Relaxed surfaces of BaAs4Ta18Mo16 (P4/mmm)

Miller indices refer to the conventional cell with roughly a = 4.6 Å, c = 32.8 Å. A slab's termination, or an adsorbate's site, needn't be the most stable one. Unless it was free, the lattice is the bulk crystal's, which may come from another functional.

A (001) slab (4 As, 1 Ba, 16 Mo and 18 Ta atoms), relaxed in r2SCAN+rVV10 with the first 28 atoms held:
39
Lattice="4.5917 0 0 0 4.5917 0 0 0 46.1603" pbc="T T F"
Mo 2.296 0 13.138
Mo 0 2.296 13.138
Ta 0 0 14.749
Ta 2.296 2.296 14.742
Mo 2.296 0 16.318
Mo 0 2.296 16.318
Ta 0 0 17.919
Ta 2.296 2.296 17.917
Mo 2.296 0 19.508
Mo 0 2.296 19.508
Ta 0 0 21.092
Ta 2.296 2.296 21.092
Mo 2.296 0 22.684
Mo 0 2.296 22.684
Ta 0 0 24.267
Ta 2.296 2.296 24.267
Mo 2.296 0 25.85
Mo 0 2.296 25.85
Ta 0 0 27.442
Ta 2.296 2.296 27.442
Mo 2.296 0 29.026
Mo 0 2.296 29.026
Ta 0 0 30.615
Ta 2.296 2.296 30.617
Mo 2.296 0 32.216
Mo 0 2.296 32.216
Ta 0 0 33.785
Ta 2.296 2.296 33.792
Ba 0 0 8.044
As 2.296 0 10.265
As 0 2.296 10.265
Ta 0 0 11.647
Ta 2.296 2.296 11.598
Mo 2.296 0 35.397
Mo 0 2.296 35.397
Ta 0 0 36.943
Ta 2.296 2.296 36.943
As 2.296 0 38.228
As 0 2.296 38.228
